Relaxed structures from a DFT study of these cases:
- tetrakis(ethylmethylamido)hafnium adsorbed on a full inhibitor layer of trimethoxy(propyl)silane (bound by Si(nPr)(OMe)3 + H* → SiC5H13O2* + CH4O; 2.8 per nm²) on amorphous SiO2 with 4.1 OH per nm²
- the reaction O-[C5H13O2Si]* + Hf(NEtMe)4 → O-Hf(NEtMe)3* + [C5H13O2Si]NEtMe (Hf(NEtMe)4 = tetrakis(ethylmethylamido)hafnium) at a full inhibitor layer of trimethoxy(propyl)silane (bound by Si(nPr)(OMe)3 + H* → SiC5H13O2* + CH4O; 2.8 per nm²) on amorphous SiO2 with 4.1 OH per nm²
- the reaction O-H* + Hf(NEtMe)4 → O-Hf(NEtMe)3* + HNEtMe (Hf(NEtMe)4 = tetrakis(ethylmethylamido)hafnium) at a full inhibitor layer of trimethoxy(propyl)silane (bound by Si(nPr)(OMe)3 + H* → SiC5H13O2* + CH4O; 2.8 per nm²) on amorphous SiO2 with 4.1 OH per nm²
- tetrakis(ethylmethylamido)hafnium adsorbed on a full inhibitor layer of trimethoxy(propyl)silane (bound by Si(nPr)(OMe)3 + H* → SiC5H13O2* + CH4O; 2.8 per nm²), less one molecule per cell, on amorphous SiO2 with 4.1 OH per nm²
- the reaction O-H* + Hf(NEtMe)4 → O-Hf(NEtMe)3* + HNEtMe (Hf(NEtMe)4 = tetrakis(ethylmethylamido)hafnium) at a full inhibitor layer of trimethoxy(propyl)silane (bound by Si(nPr)(OMe)3 + H* → SiC5H13O2* + CH4O; 2.8 per nm²), less one molecule per cell, on amorphous SiO2 with 4.1 OH per nm²
- the reaction O-[C5H13O2Si]* + Hf(NEtMe)4 → O-Hf(NEtMe)3* + [C5H13O2Si]NEtMe (Hf(NEtMe)4 = tetrakis(ethylmethylamido)hafnium) at a full inhibitor layer of trimethoxy(propyl)silane (bound by Si(nPr)(OMe)3 + H* → SiC5H13O2* + CH4O; 2.8 per nm²), less one molecule per cell, on amorphous SiO2 with 4.1 OH per nm²

They can include metastable forms and reference structures, such as a clean host or a free molecule. Learned potentials proposed many of the starting structures, and made any amorphous part.

A slab (C15H48O66Si32), relaxed in r2SCAN+rVV10 with the first 34 atoms held:
161
Lattice="12.0481 0 0 -0.1842 12.0409 0 0 0 30" pbc="T T F"
H 6.495 8.504 6
H 1.397 2.37 6.221
H 5.891 4.253 6.189
H 11.44 11.547 6.235
O 0.269 11.591 6.618
O 0.771 2.226 6.933
O 8.161 3.645 7.092
H 10.633 4.226 7.212
Si 6.606 3.958 7.436
Si 6.571 8.685 7.449
Si 0.771 0.764 7.654
O 7.192 10.182 7.744
H 2.94 4.14 7.884
Si 9.444 3.98 8.027
O 5.941 2.668 8.148
O 7.549 7.546 8.092
O 5.076 8.57 8.086
O 2.237 0.405 8.21
O 6.488 5.182 8.481
O 9.145 0.083 8.704
O 11.695 0.874 8.784
O 9.067 5.368 8.81
O 3.884 10.753 8.875
O 9.703 2.679 8.951
Si 7.654 6.183 8.968
Si 7.948 10.878 9.001
Si 3.326 0.06 9.346
Si 10.2 1.178 9.301
Si 4.285 9.267 9.312
O 8.806 9.659 9.647
O 2.968 8.441 9.835
O 6.863 11.426 10.101
O 5.329 9.28 10.562
O 2.308 11.819 10.685
Si 3.019 4.304 9.329
O 3.023 5.897 9.485
O 4.474 1.161 9.662
Si 5.364 2.513 9.662
O 4.382 3.741 9.992
O 1.796 3.604 10.132
O 7.306 6.462 10.52
Si 2.843 7.03 10.592
O 6.557 2.627 10.77
O 10.343 1.087 10.901
Si 9.196 9.472 11.218
O 1.4 6.789 11.3
O 11.742 3.272 11.55
O 10.669 10.026 11.497
O 4.118 7.055 11.61
Si 1.314 3.326 11.654
O 9.013 7.957 11.727
Si 7.111 11.473 11.72
O 9.062 3.162 11.835
Si 10.487 2.332 11.923
Si 4.968 8.418 11.923
O 7.961 0.856 12.031
Si 7.597 2.419 11.992
Si 7.66 7.09 11.963
Si 1.981 0.308 12.116
O 8.168 10.339 12.102
O 1.977 1.938 12.193
O 0.287 11.862 12.306
O 6.404 7.979 12.519
O 1.74 4.575 12.627
Si 1.189 6.11 12.77
Si 11.411 10.643 12.794
O 5.907 11.305 12.793
O 3.998 9.302 12.865
O 7.945 5.959 13.059
O 0.275 9.405 13.301
O 2.697 11.635 13.253
O 10.758 1.83 13.417
O 11.75 6.052 13.418
O 7.051 2.783 13.466
H 9.322 3.873 13.561
O 1.945 7.196 13.73
Si 3.331 10.314 13.943
O 10.377 11.289 13.877
Si 1.135 8.5 14.332
Si 5.916 11.336 14.442
Si 10.276 0.737 14.513
O 9.301 4.216 14.465
Si 8.588 5.67 14.52
H 5.069 7.607 14.708
O 8.728 1.077 14.819
H 0.888 2.894 14.796
Si 7.347 1.95 14.864
Si 11.302 6.495 14.946
O 9.715 6.791 14.867
O 2.288 9.486 14.873
O 4.472 10.816 14.945
O 6.209 0.803 14.965
H 2.356 1.922 15.102
O 7.005 10.339 15.097
O 0.061 7.863 15.356
H 9.553 9.276 15.381
C 1.691 2.691 15.51
H 2.264 3.609 15.653
O 7.486 5.609 15.699
C 5.099 7.643 15.798
O 11.106 0.912 15.865
O 11.698 5.354 16.013
H 7.177 6.479 16.047
O 7.171 2.883 16.149
H 7.243 3.85 16.07
H 4.844 6.659 16.189
O 6.422 7.969 16.241
H 4.367 8.368 16.157
C 9.663 9.543 16.431
Si 6.948 9.516 16.527
H 9.996 10.578 16.503
O 0.964 11.644 16.597
O 1.155 2.3 16.768
H 9.712 3.247 16.797
H 2.293 6.709 16.932
H 10.402 8.89 16.887
Si 0.27 0.943 16.955
O 8.433 9.385 17.14
H 2.975 11.925 17.058
H 2.349 10.273 17.213
C 2.116 11.325 17.371
H 4.801 10.155 17.499
Si 11.649 5.399 17.66
H 5.984 11.411 17.728
C 9.621 3.67 17.797
H 8.909 4.499 17.767
C 5.847 10.324 17.776
O 10.759 6.754 17.919
C 2.071 6.754 18.004
H 1.449 7.646 18.139
H 1.838 4.592 18.168
O 10.895 4.101 18.276
C 1.282 5.503 18.412
H 1.944 11.489 18.44
H 9.645 11.919 18.357
H 9.239 2.906 18.474
H 3.907 7.818 18.5
H 4.032 6.061 18.635
C 11.698 0.912 18.694
C 3.366 6.915 18.791
H 10.971 10.857 18.761
H 11.263 1.888 18.919
H 9.561 7.96 19.044
C 10.523 11.826 19.005
C 10.325 7.197 19.195
H 6.057 8.735 19.236
C 6.092 9.83 19.208
H 0.52 0.832 19.357
H 1.153 5.487 19.502
H 7.105 10.105 19.514
H 9.898 6.374 19.777
H 11.156 7.634 19.759
H 3.162 6.981 19.862
H 4.062 10.086 19.92
C 5.075 10.396 20.191
H 5.098 11.488 20.188
C 10.075 11.826 20.461
H 9.764 0.725 20.716
H 9.377 11.012 20.665
H 10.93 11.713 21.132
H 5.267 10.056 21.21

A slab (C27H80HfN4O66Si32), relaxed in r2SCAN+rVV10 with the first 34 atoms held:
210
Lattice="12.0481 0 0 -0.1842 12.0409 0 0 0 35" pbc="T T F"
H 6.495 8.504 6
H 1.397 2.37 6.221
H 5.891 4.253 6.189
H 11.44 11.547 6.236
O 0.269 11.591 6.618
O 0.771 2.226 6.933
O 8.161 3.645 7.092
H 10.633 4.226 7.212
Si 6.606 3.958 7.436
Si 6.571 8.685 7.449
Si 0.771 0.764 7.654
O 7.192 10.182 7.743
H 2.94 4.14 7.884
Si 9.444 3.98 8.027
O 5.941 2.668 8.147
O 7.549 7.546 8.092
O 5.076 8.57 8.086
O 2.237 0.405 8.21
O 6.488 5.182 8.481
O 9.145 0.083 8.704
O 11.695 0.874 8.784
O 9.067 5.368 8.81
O 3.884 10.753 8.875
O 9.703 2.679 8.951
Si 7.654 6.183 8.968
Si 7.948 10.878 9.001
Si 3.326 0.06 9.346
Si 10.2 1.178 9.301
Si 4.285 9.267 9.312
O 8.806 9.659 9.647
O 2.968 8.441 9.835
O 6.863 11.426 10.101
O 5.329 9.28 10.562
O 2.308 11.819 10.685
Si 3.007 4.303 9.332
O 2.997 5.894 9.503
O 4.478 1.162 9.666
Si 5.373 2.515 9.686
O 4.371 3.738 9.993
O 1.771 3.611 10.128
O 7.286 6.487 10.503
Si 2.834 7.037 10.603
O 10.304 1.061 10.901
O 6.51 2.631 10.874
Si 9.216 9.469 11.202
O 1.39 6.821 11.323
O 10.71 10.004 11.404
O 11.71 3.219 11.558
Si 1.276 3.326 11.644
O 4.118 7.057 11.607
O 9.022 7.959 11.718
Si 7.117 11.454 11.717
Si 10.455 2.284 11.949
O 9.042 3.13 11.89
Si 7.666 7.093 11.944
Si 4.974 8.417 11.929
Si 1.995 0.331 12.107
O 7.921 0.84 12.084
Si 7.574 2.405 12.101
O 8.214 10.355 12.094
O 1.999 1.963 12.183
O 0.288 11.909 12.261
O 6.412 7.973 12.522
O 1.641 4.588 12.621
Si 11.475 10.619 12.68
Si 1.126 6.133 12.78
O 5.901 11.225 12.764
O 3.986 9.284 12.874
O 7.982 5.912 12.972
O 0.434 9.424 13.096
O 2.71 11.657 13.242
O 10.745 1.739 13.427
O 11.683 6.118 13.424
O 7.163 2.729 13.641
H 9.3 3.87 13.673
H 3.779 4.497 13.748
O 1.895 7.182 13.776
O 10.433 11.162 13.803
Si 3.331 10.328 13.931
H 5.403 5.171 13.963
H 3.981 6.205 14.089
C 4.371 5.216 14.316
Si 1.129 8.552 14.265
Si 5.945 11.257 14.41
Si 10.355 0.583 14.498
H 1.271 2.372 14.509
O 9.327 4.303 14.536
Si 8.526 5.716 14.493
H 3.915 2.464 14.619
O 9.619 6.878 14.844
O 6.313 0.699 14.948
O 8.832 0.899 14.891
Si 11.212 6.657 14.919
O 2.273 9.513 14.858
O 4.485 10.801 14.936
Si 7.489 1.817 15.021
H 11.911 3.358 14.999
O 7.014 10.232 15.042
O -0.069 8.075 15.231
C 0.879 3.063 15.261
H 1.508 3.952 15.268
H 9.763 9.546 15.44
O 7.298 5.714 15.523
H 5.76 3.597 15.554
C 4.06 2.497 15.704
H 4.039 7.64 15.691
O 11.253 0.642 15.819
C 4.323 4.928 15.805
H 6.884 6.561 15.791
H 4.514 1.559 16.009
N 4.917 3.619 16.123
O 11.69 5.661 16.09
H 3.098 2.593 16.192
H 3.3 4.957 16.196
O 5.996 8.026 16.21
O 7.381 2.612 16.381
H 4.904 5.661 16.355
Si 6.907 9.38 16.443
O 1.423 11.9 16.358
C 4.608 8.012 16.543
C 9.527 9.6 16.5
O 0.915 2.482 16.559
Si 0.461 0.935 16.814
O 8.378 8.806 16.786
H 4.246 9.01 16.785
H 9.364 10.649 16.773
H 9.744 4.151 16.87
H 2.693 10.425 16.96
H 10.363 9.204 17.072
H 3.515 0.031 17.162
H 2.164 7.738 17.246
C 2.439 11.444 17.24
H 10.594 2.677 17.273
H 4.448 7.361 17.403
H 8.067 5.129 17.587
C 10.193 3.597 17.693
Si 11.684 5.768 17.73
H 5.197 10.68 17.704
H 8.53 0.873 17.834
C 6.221 10.333 17.88
O 10.577 6.945 18.004
H 6.816 11.239 18.028
H 2.749 2.091 18.149
Hf 6.272 3.183 18.099
H 0.798 8.358 18.119
H 3.293 3.749 18.248
H 7.573 6.68 18.218
C 1.672 7.705 18.224
O 11.243 4.329 18.332
H 2.036 5.555 18.273
H 2.103 11.443 18.28
H 9.425 3.36 18.425
C 7.711 5.625 18.488
C 1.236 6.261 18.516
C 0.099 0.726 18.614
H -0.058 10.598 18.606
H 10.389 11.289 18.604
C 3.264 2.805 18.805
C 8.509 1.039 18.914
H 5.721 8.513 18.926
H 11.506 1.542 18.96
N 4.635 2.352 19.03
N 6.485 5.014 18.981
H 2.957 9.264 19.049
C 11.387 11.41 19.03
H 1.046 0.889 19.139
C 6.289 9.428 19.124
H 9.535 1.266 19.224
H 8.513 5.575 19.237
H 9.458 8.155 19.198
N 7.592 2.098 19.253
C 10.354 7.536 19.272
C 2.59 8.266 19.303
H 7.324 9.101 19.267
H 8.244 0.09 19.413
H 3.915 0.423 19.53
H 3.457 7.622 19.466
H 1.07 6.137 19.596
H 11.198 8.171 19.565
H 1.384 3.314 19.701
H 5.636 0.702 19.824
C 4.656 1.166 19.865
C 2.373 2.987 20.033
H 6.09 6.762 20.049
H 3.984 5.395 20.056
H 10.197 6.782 20.05
C 6.11 5.675 20.218
H 2.06 8.339 20.256
H 4.742 10.377 20.318
C 5.777 10.046 20.416
C 11.316 11.258 20.544
H 2.243 2.05 20.577
C 7.602 2.358 20.689
H 2.76 3.723 20.734
H 8.947 4.057 20.723
H 6.375 10.912 20.708
C 4.783 5.234 20.783
H 10.874 10.302 20.836
H 4.428 1.383 20.919
H 6.724 2.958 20.95
H 10.893 0.013 20.984
H 9.765 2.516 20.979
H 4.797 4.172 21.029
H 6.903 5.516 20.972
H 0.265 11.319 20.989
H 7.489 1.405 21.236
C 8.852 3.076 21.193
H 5.822 9.32 21.232
H 4.545 5.799 21.686
H 8.799 3.219 22.275

A slab (C24H71HfN3O66Si32), relaxed in r2SCAN+rVV10 with the first 34 atoms held:
197
Lattice="12.0481 0 0 -0.1842 12.0409 0 0 0 35" pbc="T T F"
H 6.495 8.504 6
H 1.397 2.37 6.221
H 5.891 4.253 6.189
H 11.44 11.547 6.236
O 0.269 11.591 6.618
O 0.771 2.226 6.933
O 8.161 3.645 7.092
H 10.633 4.226 7.212
Si 6.606 3.958 7.436
Si 6.571 8.685 7.449
Si 0.771 0.764 7.654
O 7.192 10.182 7.743
H 2.94 4.14 7.884
Si 9.444 3.98 8.027
O 5.941 2.668 8.147
O 7.549 7.546 8.092
O 5.076 8.57 8.086
O 2.237 0.405 8.21
O 6.488 5.182 8.481
O 9.145 0.083 8.704
O 11.695 0.874 8.784
O 9.067 5.368 8.81
O 3.884 10.753 8.875
O 9.703 2.679 8.951
Si 7.654 6.183 8.968
Si 7.948 10.878 9.001
Si 3.326 0.06 9.346
Si 10.2 1.178 9.301
Si 4.285 9.267 9.312
O 8.806 9.659 9.647
O 2.968 8.441 9.835
O 6.863 11.426 10.101
O 5.329 9.28 10.562
O 2.308 11.819 10.685
Si 3.015 4.304 9.329
O 3.032 5.897 9.48
O 4.477 1.159 9.664
Si 5.369 2.513 9.673
O 4.373 3.734 9.993
O 1.779 3.623 10.133
O 7.298 6.477 10.511
Si 2.847 7.028 10.587
O 6.531 2.631 10.822
O 10.323 1.079 10.902
Si 9.198 9.471 11.211
O 1.399 6.79 11.284
O 10.681 10.025 11.436
O 11.73 3.244 11.566
O 4.119 7.051 11.609
Si 1.3 3.327 11.652
O 9.015 7.96 11.733
Si 7.112 11.474 11.722
Si 10.464 2.315 11.936
O 9.048 3.155 11.857
Si 4.976 8.411 11.92
Si 7.58 2.425 12.05
Si 7.665 7.082 11.959
Si 1.986 0.323 12.109
O 7.941 0.858 12.061
O 8.179 10.346 12.098
O 1.997 1.953 12.184
O 0.277 11.909 12.284
O 6.408 7.968 12.526
O 1.697 4.579 12.634
Si 1.152 6.115 12.748
Si 11.427 10.652 12.721
O 3.999 9.301 12.848
O 5.907 11.289 12.794
O 7.963 5.915 13.008
O 0.352 9.442 13.177
O 2.697 11.645 13.247
O 10.723 1.803 13.435
O 11.693 6.099 13.355
O 7.091 2.785 13.551
H 9.329 3.855 13.632
O 1.91 7.18 13.729
O 10.359 11.242 13.801
Si 3.334 10.316 13.921
Si 1.125 8.526 14.263
Si 5.91 11.351 14.441
Si 10.257 0.663 14.491
O 9.298 4.233 14.52
Si 8.527 5.661 14.513
H 0.68 2.933 14.688
H 4.801 7.595 14.804
O 2.292 9.472 14.834
O 8.729 1.024 14.868
H 2.252 2.102 14.884
Si 11.245 6.576 14.873
O 9.652 6.804 14.855
O 4.474 10.799 14.936
O 6.181 0.819 14.958
Si 7.364 1.939 14.955
O 7.014 10.39 15.126
O -0.03 7.977 15.243
H 9.585 9.339 15.295
C 1.528 2.773 15.359
H 2.008 3.736 15.54
O 7.365 5.677 15.616
O 11.133 0.717 15.831
H 7.073 6.571 15.911
C 4.942 7.693 15.882
O 11.751 5.508 15.972
O 6.304 8.003 16.172
O 7.248 2.793 16.289
H 4.27 8.46 16.265
C 9.62 9.605 16.349
H 4.704 6.738 16.354
H 9.746 10.685 16.442
O 1.174 11.61 16.355
Si 6.934 9.49 16.501
O 1.088 2.255 16.606
Si 0.382 0.805 16.806
H 10.462 9.099 16.813
H 9.686 4.199 16.95
H 2.29 7.474 16.869
H 3.152 11.962 16.903
H 10.712 2.789 16.961
O 8.434 9.193 17.023
H 2.601 10.279 16.958
C 2.313 11.308 17.156
H 3.285 2.116 17.485
C 10.285 3.559 17.599
Si 11.832 5.672 17.604
H 3.805 3.778 17.701
H 8.334 5.407 17.742
H 4.906 10.283 17.664
H 8.365 0.746 17.868
O 10.807 6.916 17.907
C 1.988 7.46 17.921
C 5.978 10.264 17.889
H 2.179 5.306 17.961
H 1.195 8.212 18.002
H 6.272 11.312 18.004
C 3.649 2.827 18.237
Hf 6.667 3.23 18.182
H 2.096 11.409 18.225
O 11.322 4.279 18.266
C 1.458 6.067 18.271
H 9.64 3.111 18.353
H 7.699 6.856 18.476
C -0.004 0.624 18.606
H 3.534 8.85 18.562
H -0.066 10.507 18.635
H 10.351 11.106 18.563
C 7.933 5.801 18.675
H 3.99 7.15 18.694
N 4.933 2.378 18.769
H 1.612 3.268 18.81
C 3.161 7.854 18.803
C 8.468 0.886 18.949
H 11.385 1.433 18.932
H 5.941 8.43 19.007
C 11.323 11.292 19.026
H 0.934 0.814 19.138
N 6.768 5.049 19.119
H 9.83 8.233 19.114
H 4.201 0.428 19.155
H 9.538 0.899 19.168
C 10.697 7.573 19.158
C 6.244 9.467 19.178
C 2.556 3.008 19.286
N 7.821 2.105 19.381
H 8.734 5.772 19.426
H 1.386 5.961 19.363
H 11.589 8.173 19.366
H 7.323 9.429 19.359
H 8.048 0 19.451
C 4.804 1.217 19.626
H 5.788 0.806 19.832
H 2.397 2.079 19.833
H 2.871 7.855 19.858
H 2.809 3.774 20.016
H 10.559 6.86 19.978
H 4.188 5.273 20.119
H 6.195 6.708 20.252
H 4.475 10.137 20.254
C 6.292 5.617 20.365
C 5.543 9.989 20.425
C 11.202 11.151 20.538
H 4.335 1.451 20.592
H 9.508 3.924 20.652
H 5.96 10.945 20.746
H 10.186 2.309 20.841
C 8.004 2.373 20.8
C 4.972 5.06 20.847
H 10.822 10.168 20.823
H 10.52 11.901 20.948
H 5.012 3.978 20.982
H 0.123 11.294 21.022
C 9.368 2.962 21.15
H 7.224 3.066 21.132
H 7.062 5.477 21.147
H 5.656 9.286 21.253
H 7.848 1.439 21.364
H 4.691 5.521 21.796
H 9.453 3.115 22.228

A slab (C27H80HfN4O66Si32), relaxed in r2SCAN+rVV10 with the first 34 atoms held:
210
Lattice="12.0481 0 0 -0.1842 12.0409 0 0 0 35" pbc="T T F"
H 6.495 8.504 6
H 1.397 2.37 6.221
H 5.891 4.253 6.189
H 11.44 11.547 6.236
O 0.269 11.591 6.618
O 0.771 2.226 6.933
O 8.161 3.645 7.092
H 10.633 4.226 7.212
Si 6.606 3.958 7.436
Si 6.571 8.685 7.449
Si 0.771 0.764 7.654
O 7.192 10.182 7.743
H 2.94 4.14 7.884
Si 9.444 3.98 8.027
O 5.941 2.668 8.147
O 7.549 7.546 8.092
O 5.076 8.57 8.086
O 2.237 0.405 8.21
O 6.488 5.182 8.481
O 9.145 0.083 8.704
O 11.695 0.874 8.784
O 9.067 5.368 8.81
O 3.884 10.753 8.875
O 9.703 2.679 8.951
Si 7.654 6.183 8.968
Si 7.948 10.878 9.001
Si 3.326 0.06 9.346
Si 10.2 1.178 9.301
Si 4.285 9.267 9.312
O 8.806 9.659 9.647
O 2.968 8.441 9.835
O 6.863 11.426 10.101
O 5.329 9.28 10.562
O 2.308 11.819 10.685
Si 2.993 4.324 9.337
O 2.939 5.91 9.546
O 4.462 1.175 9.665
Si 5.35 2.53 9.659
O 4.368 3.764 9.978
O 1.783 3.606 10.145
O 7.36 6.45 10.532
Si 2.802 7.053 10.658
O 6.538 2.657 10.766
O 10.385 1.118 10.9
Si 9.232 9.505 11.201
O 10.725 10.056 11.392
O 1.4 6.796 11.466
O 11.758 3.331 11.613
O 4.118 7.07 11.63
O 9.073 3.216 11.726
Si 1.333 3.36 11.682
O 9.073 7.994 11.719
Si 7.148 11.52 11.71
Si 10.475 2.39 11.9
Si 5.02 8.403 11.926
O 7.985 0.914 12.004
Si 7.628 2.487 11.954
Si 7.755 7.08 11.965
Si 2.023 0.342 12.113
O 8.205 10.379 12.082
O 2.011 1.97 12.202
O 0.332 11.907 12.359
O 6.459 7.927 12.506
O 1.803 4.581 12.671
Si 11.434 10.657 12.713
O 5.948 11.374 12.789
O 4.112 9.31 12.907
O 8.177 5.975 13.046
Si 1.268 6.108 12.977
O 0.315 9.435 13.223
O 2.817 11.692 13.196
O 10.713 1.868 13.404
O 7.104 2.878 13.432
O 10.286 11.261 13.699
O 2.027 7.303 13.808
O -0.035 5.891 13.938
Si 3.432 10.378 13.914
H 10.246 3.997 14.208
Si 1.183 8.623 14.324
Si 10.218 0.681 14.396
H 3.387 3.881 14.406
Si 5.966 11.468 14.433
Si 8.79 5.696 14.524
O 9.409 4.196 14.637
O 8.707 1.094 14.787
Si 7.376 2.045 14.824
H 5.739 7.818 14.838
O 2.33 9.634 14.829
O 6.177 0.955 14.918
O 4.545 10.895 14.942
H 1.686 0.856 14.963
H 1.454 2.621 14.988
H 4.123 5.375 15.008
O 9.89 6.793 14.966
O 7.122 10.564 15.097
C 3.71 4.405 15.303
Si 11.474 6.62 15.38
O 0.124 8.109 15.407
C 1.84 1.768 15.548
H 9.736 9.307 15.512
O 7.546 5.688 15.58
O 11.125 0.656 15.698
H 2.913 1.893 15.699
H 4.492 3.819 15.792
C 5.64 7.962 15.915
O 7.212 2.967 16.126
H 7.418 3.914 16.069
O 2.565 4.587 16.145
H 7.521 6.477 16.146
H 4.877 8.718 16.109
H 2.93 7.18 16.236
H 5.327 7.022 16.37
O 6.899 8.331 16.482
C 9.864 9.401 16.591
Si 7.251 9.941 16.619
O 1.193 1.69 16.817
O 11.736 5.989 16.805
H 10.774 9.959 16.792
O 0.758 11.154 16.811
H 2.742 11.812 16.76
Si 0.074 0.502 16.954
H 9.959 8.41 17.039
H 11.954 3.672 17.232
C 2.682 7.525 17.241
H 1.898 8.276 17.187
O 8.756 10.086 17.186
H 9.449 5.858 17.297
H 2.475 10.151 17.292
C 2.084 11.162 17.34
H 9.135 0.825 17.435
H 5.121 10.892 17.384
H 4.985 5.012 17.607
Si 2.606 4.856 17.748
H 3.566 7.943 17.724
C 6.131 10.821 17.802
H 9.883 2.313 17.932
H 6.489 11.857 17.875
O 2.178 6.445 18.023
H 8.279 6.972 18.02
H 7.378 4.698 18.173
C 8.993 6.158 18.237
C 9.695 1.284 18.252
C 0.04 3.642 18.305
C 11.002 0.497 18.438
H 4.589 3.546 18.418
C 4.337 4.612 18.396
H 2.097 11.496 18.383
H 10.542 11.485 18.567
H 11.975 2.63 18.669
N 1.343 4.163 18.721
H 11.251 4.204 18.762
C 8.223 4.969 18.81
H 8.866 4.09 18.888
H 3.118 2.003 19.007
Hf 0.034 6.4 18.992
H 0.154 10.239 18.952
N 10.04 6.652 19.107
H 5.676 9.175 19.128
H 10.838 9.175 19.209
C 6.07 10.196 19.201
H 7.892 1.796 19.345
H 11.501 0.771 19.374
H 2.441 9.421 19.401
C 8.841 1.282 19.513
H 1.536 1.396 19.469
N 0.645 8.289 19.507
H 5.443 6.069 19.557
C 11.815 9.45 19.608
H 7.083 10.096 19.605
C 4.706 5.283 19.743
H 8.623 0.257 19.826
C 2.336 2.073 19.764
H 7.829 5.186 19.802
H 4.193 11.12 19.77
H 2.638 7.75 19.948
C 1.83 3.496 19.953
H 8.875 8.18 19.988
C 1.976 8.616 19.988
H 3.842 5.796 20.181
C 5.211 11.013 20.157
H 9.353 1.781 20.341
C 9.468 7.297 20.278
H 5.622 12.018 20.282
H 6.148 3.789 20.36
H 2.611 4.115 20.387
H 10.356 4.484 20.647
H 2.743 1.709 20.712
H 1.017 3.511 20.675
C 5.273 4.302 20.763
H 8.803 6.634 20.847
H 4.542 3.536 21.031
N -0.012 5.711 20.973
H 10.25 7.624 20.96
H 1.968 8.958 21.031
C 11.644 10.025 21.016
H 10.811 10.732 21.028
H 5.147 10.548 21.143
C 11.054 4.751 21.441
H 0.484 10.562 21.355
H 5.573 4.813 21.681
H 11.43 9.238 21.742
H 11.483 3.811 21.828
H 1.23 7.185 21.765
C 0.652 6.33 22.109
H 2.44 5.105 22.334
H 10.46 5.176 22.267
H 11.933 6.732 22.797
C 1.577 5.421 22.923
H 1.063 4.526 23.278
H 1.949 5.956 23.8
